Relaxed structures: ZnO/Cd0.25Zn0.75O on In0.25Ga0.75N(0001)

Each layer is strained to the substrate's lattice, and an alloy is one quasirandom cell.

A superlattice of the two layers (Cd6O48Zn42), relaxed in r2SCAN:
96
Lattice="6.544 0 0 -3.272 5.6673 0 0 0 31.7257" pbc="T T T"
O 3.257 3.766 0.531
O 1.635 0.916 0.603
O 4.88 0.913 0.582
O -0.014 3.765 0.827
Zn -0.02 1.834 1.227
Zn 3.263 1.887 1.199
Zn -1.691 4.712 1.257
Zn 1.662 4.714 1.255
O -0.008 1.863 3.208
O 3.266 1.887 3.179
O -1.661 4.717 3.226
O 1.649 4.718 3.224
Zn 1.635 0.942 3.808
Zn 4.896 0.941 3.812
Zn -0.005 3.766 3.778
Zn 3.266 3.759 3.843
O 1.637 0.943 5.783
O 4.904 0.943 5.785
O -0.002 3.774 5.766
O 3.27 3.77 5.808
Zn -0.001 1.89 6.381
Zn 3.27 1.88 6.399
Zn -1.63 4.72 6.384
Zn 1.627 4.72 6.385
O 0.001 1.891 8.355
O 3.273 1.885 8.369
O -1.631 4.724 8.358
O 1.632 4.724 8.358
Zn 3.273 3.782 8.947
Zn 1.632 0.944 8.961
Zn 4.914 0.944 8.96
Zn 0.001 3.777 8.965
O 4.918 0.949 10.935
O 1.633 0.95 10.937
O 0.004 3.782 10.941
O 3.274 3.788 10.916
Zn 3.276 1.902 11.508
Zn -1.639 4.724 11.532
Zn 1.645 4.726 11.536
Zn 0.002 1.895 11.553
O 0.004 1.905 13.535
O 3.281 1.918 13.477
O -1.646 4.727 13.503
O 1.659 4.731 13.505
Zn 1.665 0.954 14.079
Zn 4.891 0.954 14.096
Zn 0.008 3.814 14.096
Zn 3.278 3.78 14.145
O 1.774 0.91 16.03
O 4.797 0.911 16.053
O 3.282 3.774 16.135
O 0.014 3.936 16.054
Zn -1.633 4.754 16.705
Zn 1.656 4.75 16.722
Cd 0.021 1.909 16.773
Zn 3.277 1.895 16.784
O -1.708 4.821 18.669
O 1.738 4.8 18.698
O 3.271 1.884 18.799
O 0.031 1.823 18.93
Zn 3.301 3.802 19.323
Zn 4.917 0.954 19.423
Zn 1.653 0.933 19.488
Cd -0.004 3.865 19.601
O 3.447 3.851 21.287
O 5.037 0.992 21.383
O 1.552 0.868 21.488
O -0.065 3.721 21.782
Zn 0.017 1.838 22.242
Cd 3.294 1.916 22.22
Zn -1.652 4.734 22.253
Cd 1.767 4.727 22.314
O -0.021 1.852 24.272
O -1.69 4.704 24.252
O 3.257 1.893 24.405
O 1.639 4.703 24.486
Zn 1.619 0.913 24.917
Zn -0.05 3.758 24.887
Zn 4.89 0.948 24.978
Zn 3.283 3.761 25.033
O 1.732 0.874 26.878
O 4.778 0.898 26.93
O -0.042 3.893 26.875
O 3.259 3.75 27.008
Zn 1.614 4.717 27.539
Zn 3.242 1.869 27.634
Zn -1.665 4.726 27.585
Cd 0 1.884 27.668
O 1.727 4.792 29.525
O 3.244 1.883 29.647
O -1.773 4.804 29.554
O -0.02 1.78 29.831
Zn 1.642 0.929 30.347
Zn 4.855 0.92 30.313
Zn 3.246 3.782 30.25
Cd -0.019 3.857 30.382

A superlattice of the two layers (Cd7O48Zn41), relaxed in r2SCAN:
96
Lattice="6.544 0 0 -3.272 5.6673 0 0 0 31.7257" pbc="T T T"
O -0.029 1.841 0.584
O -1.688 4.704 0.607
O 3.251 1.874 0.781
O 1.618 4.704 0.834
Zn -0.057 3.731 1.228
Zn 1.59 0.914 1.268
Zn 4.907 0.944 1.328
Zn 3.272 3.765 1.35
O 1.611 0.927 3.239
O -0.031 3.755 3.216
O 4.9 0.94 3.29
O 3.267 3.769 3.306
Zn 1.601 4.702 3.838
Zn -0.007 1.885 3.863
Zn 3.247 1.869 3.853
Zn -1.636 4.715 3.864
O -0.002 1.887 5.829
O 3.261 1.879 5.825
O -1.635 4.719 5.83
O 1.622 4.713 5.812
Zn 1.63 0.939 6.429
Zn 4.903 0.935 6.406
Zn -0.003 3.774 6.435
Zn 3.264 3.775 6.405
O 1.631 0.94 8.396
O 4.91 0.938 8.378
O -0.001 3.777 8.402
O 3.269 3.78 8.377
Zn -0.005 1.886 8.99
Zn 3.274 1.889 8.964
Zn -1.641 4.718 8.991
Zn 1.638 4.722 8.992
O 3.277 1.89 10.931
O -0.003 1.889 10.957
O -1.638 4.719 10.959
O 1.638 4.723 10.96
Zn 1.644 0.949 11.53
Zn 4.901 0.947 11.549
Zn 0.001 3.777 11.551
Zn 3.271 3.768 11.551
O 1.653 0.958 13.492
O 4.898 0.954 13.517
O 0.005 3.781 13.522
O 3.273 3.764 13.52
Zn 0.01 1.881 14.09
Zn -1.637 4.739 14.078
Zn 1.643 4.729 14.102
Zn 3.267 1.884 14.151
O 0.025 1.793 16.038
O -1.709 4.807 16.025
O 3.264 1.881 16.144
O 1.728 4.781 16.061
Zn 4.935 0.96 16.689
Zn 3.299 3.794 16.659
Zn 1.619 0.942 16.762
Cd -0.014 3.782 16.873
O 5.074 1.036 18.64
O 3.454 3.863 18.607
O 1.544 0.894 18.758
O -0.055 3.741 19.054
Zn 0.031 1.867 19.543
Cd 3.307 1.91 19.481
Zn -1.638 4.759 19.526
Cd 1.765 4.769 19.569
O -1.678 4.729 21.516
O -0.011 1.875 21.551
O 3.279 1.915 21.663
O 1.657 4.726 21.74
Zn -0.034 3.788 22.138
Zn 1.639 0.94 22.162
Zn 4.902 0.961 22.25
Zn 3.296 3.782 22.294
O 1.754 0.896 24.113
O -0.018 3.924 24.11
O 4.798 0.913 24.198
O 3.275 3.767 24.268
Zn -1.639 4.75 24.813
Zn 1.627 4.73 24.804
Cd 0.028 1.919 24.885
Zn 3.255 1.881 24.885
O -1.723 4.815 26.769
O 1.722 4.786 26.784
O 3.253 1.876 26.893
O 0.022 1.816 27.035
Zn 3.286 3.792 27.417
Zn 4.902 0.943 27.5
Zn 1.643 0.923 27.588
Cd -0.018 3.861 27.694
O 3.435 3.839 29.381
O 5.016 0.984 29.457
O 1.549 0.857 29.577
O -0.079 3.714 29.866
Zn 0.004 1.826 30.298
Cd 3.285 1.905 30.32
Zn -1.663 4.725 30.342
Cd 1.749 4.722 30.388
